Relaxed structures: amorphous Co45B22Fe18Sc15

A learned potential made each cell by melting and quenching, and DFT then relaxed it at 0 K.

A cell of the glass, with its volume free (22 B, 45 Co, 18 Fe and 15 Sc atoms), relaxed in r2SCAN:
100
Lattice="10.4374 0 0 0 10.4374 0 0 0 10.4374" pbc="T T T"
B 8.054 2.631 0.107
Co 2.361 3.905 0.089
Sc 4.758 4.672 0.337
Fe 0.73 5.417 0.331
Co 5.926 7.736 0.259
Co 3.621 8.043 0.529
Co 5.021 10.371 0.729
Sc 8.91 6.986 0.753
Co 7.747 4.439 0.873
Sc 10.278 3.026 1.005
B 1.749 9.036 1.019
Co 2.105 1.756 1.134
Co 6.224 2.467 1.12
Co 8.634 1.01 1.204
B 6.66 6.031 1.157
Co 7.456 9.404 1.322
Co 2.408 6.32 1.662
Co 0.641 0.194 2.001
Co 0.354 8.096 1.962
Fe 4.152 1.674 2.051
B 6.78 7.554 2.113
B 9.362 9.486 2.056
B 0.376 6.035 2.243
Fe 4.994 6.351 2.221
Co 3.092 9.893 2.169
B 6.263 4.466 2.404
Co 5.273 8.883 2.515
Fe 6.413 0.68 2.666
B 3.544 7.688 2.698
Fe 7.908 2.901 2.879
Sc 2.346 3.931 2.925
Co 7.652 5.906 2.938
Co 8.256 8.299 3.325
B 4.799 4.775 3.366
B 9.671 6.857 3.369
Co 8.6 0.294 3.493
Co 10.222 1.965 3.497
Co 5.318 2.873 3.61
Fe 2.243 1.088 3.737
Fe 1.391 6.824 3.824
Sc 9.913 4.591 4.034
Co 3.434 6.088 4.124
Co 3.143 8.866 4.236
Co 4.728 0.176 4.258
Sc 0.45 9.448 4.32
Sc 5.633 7.265 4.4
Fe 6.923 1.743 4.893
Fe 6.923 9.825 4.962
Sc 6.845 4.508 5.081
Co 8.345 6.576 5.093
B 8.841 2.796 5.225
Fe 3.91 4.085 5.25
Co 3.633 1.758 5.542
Co 9.15 0.956 5.795
Fe 0.042 6.867 5.788
Co 9.062 8.901 5.849
Co 1.702 5.144 5.875
B 7.311 7.965 5.897
Sc 1.044 2.448 5.986
Fe 2.332 7.639 5.977
Co 2.302 10.252 6.133
B 5.294 2.768 6.246
Co 9.218 4.364 6.618
Co 4.034 6.092 6.588
Sc 4.601 8.9 6.586
B 0.233 0.133 6.733
Co 5.691 0.852 6.802
B 7.639 0.577 6.917
Fe 7.432 2.738 7.018
Co 6.337 6.635 7.044
Co 0.61 8.679 7.312
Co 5.542 4.416 7.387
B 0.151 5.516 7.405
Co 6.919 9.174 7.351
B 7.478 4.867 7.634
Co 3.565 0.851 7.904
Sc 3.26 3.726 7.948
Sc 8.739 7.141 7.871
Co 9.067 9.958 7.928
B 1.446 0.286 8.019
B 5.406 2.447 8.046
Fe 1.96 6.319 8.105
Sc 9.606 1.954 8.447
Fe 2.652 8.81 8.394
Co 0.771 4.016 8.577
B 6.089 7.839 8.626
Co 4.3 6.828 8.816
B 0.058 6.055 9.049
Co 4.892 9.432 9.07
Co 6.76 3.441 9.241
Fe 8.932 4.631 9.224
Sc 6.848 0.823 9.343
Co 1.75 1.913 9.26
Fe 6.753 5.89 9.371
Co 7.656 8.905 9.573
Fe 4.337 1.975 9.948
Co 1.321 7.61 10.01
B 2.799 6.098 10.108
Sc 10.274 9.857 10.096
Co 2.643 10.3 10.148

A cell of the glass, with its volume free (22 B, 45 Co, 18 Fe and 15 Sc atoms), relaxed in r2SCAN:
100
Lattice="10.4496 0 0 0 10.4496 0 0 0 10.4496" pbc="T T T"
Fe 5.673 1.51 0.243
Fe 3.134 1.771 0.23
Co 7.529 2.871 0.41
B 3.252 4.09 0.442
Sc 0.852 5.438 0.557
B 2.112 7.67 0.623
Co 1.651 9.676 0.606
Co 6.67 9.828 0.679
Sc 0.213 1.54 0.758
B 6.202 4.43 0.757
B 4.581 5.137 0.828
Co 8.106 5.219 0.796
Co 10.314 7.994 0.974
Co 7.797 7.634 1.196
Co 3.999 7.244 1.329
B 7.861 1.124 1.397
Sc 4.112 9.93 1.539
Fe 9.083 9.949 1.524
B 5.842 8.092 1.576
Co 1.893 3.341 1.666
Co 4.709 3.227 1.857
Fe 9.605 3.755 1.891
Co 2.986 5.363 2.141
Fe 9.319 6.28 2.445
Co 6.286 1.624 2.551
Co 1.526 7.491 2.624
Co 2.704 1.392 2.672
Sc 6.009 5.785 2.777
Fe 7.551 3.57 2.935
Co 8.908 1.455 3.205
Sc 6.973 9.65 3.169
Sc 0.786 10.197 3.206
Co 0.726 4.901 3.286
B 3.502 6.891 3.388
Co 5.142 7.921 3.444
Co 9.424 8.389 3.361
Fe 0.78 2.464 3.472
Co 4.55 1.3 3.981
B 9.495 3.366 4.048
Sc 3.392 3.941 4.101
B 5.917 3.12 4.183
B 0.075 6.73 4.176
Co 8.991 5.284 4.597
Co 7.256 7.306 4.616
Fe 2.005 6.357 4.731
Sc 3.439 9.135 4.706
Fe 6.58 1.172 5.137
B 9.177 7.399 5.12
Co 7.997 2.928 5.311
Co 6.6 4.816 5.296
Fe 0.738 8.484 5.298
Co 10.186 1.861 5.462
Sc 8.876 10.134 5.488
Sc 2.409 1.576 5.559
Fe 0.54 4.238 5.624
Fe 6.093 9.004 5.645
Sc 4.531 6.457 5.799
Co 4.919 2.916 5.985
B 8.187 6.292 6.158
Co 4.806 0.443 6.487
Co 10.401 6.518 6.541
B 0.628 0.331 6.622
B 2.062 5.725 6.617
Co 2.758 3.937 6.776
Co 8.404 8.131 6.922
B 9.089 2.676 6.957
Co 8.326 4.575 7.148
Fe 2.202 7.653 7.187
Fe 2.668 9.983 7.29
Co 0.84 2.613 7.432
Co 5.668 4.615 7.42
Co 4.618 8.528 7.363
Co 6.966 10.196 7.447
Co 6.553 6.714 7.466
Co 0.146 9.045 7.52
Co 9.497 0.924 7.835
Sc 6.717 2.239 7.888
B 4.214 3.461 7.928
Co 3.573 1.639 8.165
Fe 0.88 5.186 8.195
B 8.679 9.464 8.402
Co 1.287 0.88 8.826
B 5.178 7.529 8.924
Sc 3.467 5.797 9.013
Sc 8.921 6.746 9.034
B 1.65 9.284 8.956
Co 6.928 8.519 9.053
Fe 5.066 10.288 9.052
Sc 9.504 3.411 9.229
Co 7.084 4.663 9.185
Co 2.13 3.408 9.299
Co 1.056 7.417 9.313
B 2.971 10.427 9.522
Co 3.39 8.451 9.622
Fe 8.045 0.662 9.738
Co 10.176 9.763 9.722
Fe 4.948 3.598 9.759
B 8.453 8.959 10.279
Co 5.996 6.401 10.41
B 5.295 8.422 10.415

A cell of the glass, with its volume free (22 B, 45 Co, 18 Fe and 15 Sc atoms), relaxed in r2SCAN:
100
Lattice="10.4346 0 0 0 10.4346 0 0 0 10.4346" pbc="T T T"
Co 5.657 6.218 0.095
Co 2.827 2.979 0.16
B 3.822 7.003 0.224
Sc 7.448 10.236 0.162
Co 10.012 0.487 0.252
Co 5.37 3.837 0.433
Co 9.739 6.902 0.523
Sc 10.244 4.186 0.643
Co 3.269 8.876 0.589
Co 0.863 8.905 0.668
Co 7.734 5.035 0.864
B 4.057 5.409 1.367
Sc 1.717 6.56 1.392
B 9.277 9.013 1.36
Co 0.957 2.179 1.469
Sc 2.526 0.439 1.577
Co 6.406 1.54 1.808
B 6.89 3.484 1.903
Co 4.694 7.472 2.001
Co 2.324 4.085 2.07
Sc 7.44 7.402 2.085
Fe 5.169 9.899 2.139
Sc 8.948 2.006 2.348
Fe 5.871 5.189 2.481
B 9.883 5.981 2.469
Co 0.047 10.303 2.497
Sc 4.372 2.786 2.811
Fe 10.219 8.036 3.019
Fe 7.759 10.02 2.964
Fe 8.308 4.701 3.172
Fe 0.232 4.056 3.281
Co 3.599 5.64 3.332
B 6.08 0.977 3.748
B 5.295 6.728 3.742
Sc 2.899 8.392 3.845
Co 6.861 3.058 3.905
Fe 1.311 6.053 3.894
Sc 1.497 1.603 4.117
B 2.404 4.075 4.108
Fe 5.849 8.73 4.142
Co 4.181 0.525 4.496
B 7.776 1.339 4.524
Fe 9.539 0.038 4.612
Co 9.498 6.209 4.584
Co 7.061 6.333 4.624
Co 8.319 8.41 4.582
Co 9.323 2.541 4.869
Fe 5.206 4.609 4.868
B 5.327 2.169 5.059
B 9.026 4.419 5.29
Co 6.671 0.052 5.596
Co 3.342 2.864 5.603
Fe 0.827 4.062 5.606
Co 2.833 5.477 5.611
Co 4.668 6.886 5.619
Co 0.935 7.294 5.864
Co 2.126 9.589 6.1
B 3.12 0.881 6.226
Fe 4.449 9.308 6.193
Co 7.068 2.572 6.25
B 8.254 9.442 6.333
B 5.173 3.214 6.506
Co 6.562 8.126 6.493
Co 10.317 9.298 6.535
Co 8.763 0.956 6.705
Co 8.735 7.417 6.672
Co 4.991 1.199 6.95
Sc 6.933 5.201 6.93
Sc 0.819 1.52 6.981
B 2.3 3.944 7.02
Fe 9.972 5.566 7.05
Co 9.28 3.374 7.063
Co 4.14 4.635 7.393
B 1.571 8.237 7.598
Fe 1.834 5.969 7.691
Fe 3.182 2.346 8.046
Sc 4.35 7.21 8.189
Co 5.943 9.609 8.243
Co 7.113 1.151 8.27
Co 8.6 9.57 8.308
Co 5.835 3.163 8.401
B 7.81 3.297 8.361
Sc 3.1 10.014 8.535
Fe 0.905 3.815 8.558
Co 10.225 7.534 8.558
Fe 0.497 9.813 8.789
B 5.25 5.012 8.988
Co 9.382 2.006 9.066
Co 8.954 4.899 9.074
Sc 7.586 7.255 9.207
B 4.12 3.605 9.259
B 6.932 4.686 9.424
B 0.496 5.857 9.399
Co 2.1 7.56 9.442
Co 1.395 1.578 9.563
Co 3.264 5.28 9.881
Sc 4.926 1.286 10.065
B 9.397 8.788 10.059
Co 5.36 8.632 10.297
Fe 7.465 2.69 10.365

A cell of the glass, with its volume free (22 B, 45 Co, 18 Fe and 15 Sc atoms), relaxed in r2SCAN:
100
Lattice="10.4249 0 0 0 10.4249 0 0 0 10.4249" pbc="T T T"
Co 8.366 2.392 0.116
Fe 5.701 5.713 0.131
B 3.621 6.267 0.062
Co 1.531 3.079 0.346
Sc 10.211 7.057 0.305
Fe 5.015 8.013 0.428
B 10.335 1.933 0.504
B 3.544 3.294 0.596
Co 6.341 1.346 0.66
Co 7.277 7.521 0.74
Sc 1.409 10.254 0.7
B 4.466 1.821 0.789
Co 9.862 4.287 0.932
Fe 1.861 5.484 0.939
Fe 4.226 10.275 1.092
B 4.018 4.916 1.167
Fe 9.271 0.36 1.512
Co 7.392 3.908 1.539
B 3.178 8.686 1.738
Co 5.147 3.363 1.891
Co 8.268 5.953 1.912
B 9.329 2.489 1.956
Co 3.621 6.78 1.987
Sc 6.829 9.778 1.987
Fe 2.878 2.158 2.236
Co 1.43 7.942 2.269
Co 9.304 8.384 2.273
Co 7.374 1.966 2.674
Fe 1.056 3.945 2.676
Fe 0.648 1.488 2.779
B 7.473 7.642 2.815
B 1.965 6.034 2.901
Co 10.387 6.09 2.905
Co 4.975 1.214 2.957
Co 4.797 8.751 3.017
Co 3.305 4.534 3.058
Sc 5.802 5.742 3.052
B 0.16 9.775 3.067
Sc 2.679 10.163 3.666
B 4.289 3.001 3.79
Sc 8.894 3.996 3.845
Co 9.068 1.132 3.873
Co 6.238 3.259 4.283
Fe 8.391 6.59 4.255
Co 0.536 8.053 4.38
Co 6.269 7.982 4.502
Co 1.557 5.268 4.73
Sc 3.34 7.124 4.685
Sc 8.68 9.06 4.697
B 10.28 6.21 4.968
Co 0.493 0.132 5.078
Sc 6.597 0.8 5.072
Sc 2.085 2.7 5.122
Co 4.464 4.444 5.367
Co 4.403 1.801 5.496
B 9.938 1.985 5.451
Co 6.86 5.259 5.672
Fe 4.666 9.466 5.698
B 1.527 8.852 5.845
Co 8.098 2.793 6.003
B 7.266 7.275 6.028
Co 2.532 0.105 6.268
Co 8.865 0.445 6.407
B 6.104 3.311 6.495
Sc 10.363 4.267 6.513
Co 1.066 6.952 6.534
Co 9.041 6.596 6.557
Co 5.24 7.1 6.551
Fe 6.884 9.232 6.909
Fe 2.952 5.321 6.985
Fe 0.418 1.516 7.246
Fe 2.882 8.284 7.413
Co 4.082 3.068 7.457
B 2.596 1.684 7.551
Fe 4.562 0.573 7.652
Fe 7.772 4.388 7.738
Co 5.387 5.029 7.703
Sc 10.089 8.868 7.774
B 5.065 8.747 7.883
Sc 7.412 1.396 8.099
Co 1.745 3.435 8.224
Sc 7.132 7.164 8.548
Co 1.806 10.367 8.49
Fe 9.82 5.711 8.553
Co 4.25 6.877 8.71
Co 1.736 6.341 8.791
Fe 9.888 3.226 9.046
Co 3.794 9.547 9.316
Co 9.769 0.636 9.367
B 1.076 1.697 9.359
Co 3.4 4.545 9.493
Co 6.276 9.708 9.466
Co 3.222 1.819 9.564
Sc 5.734 3.294 9.606
B 4.963 0.834 9.746
B 0.873 4.724 9.745
Co 7.978 5.112 10.017
Co 8.602 9.101 10.217
B 7.899 0.456 10.273
Co 2.484 7.912 10.385
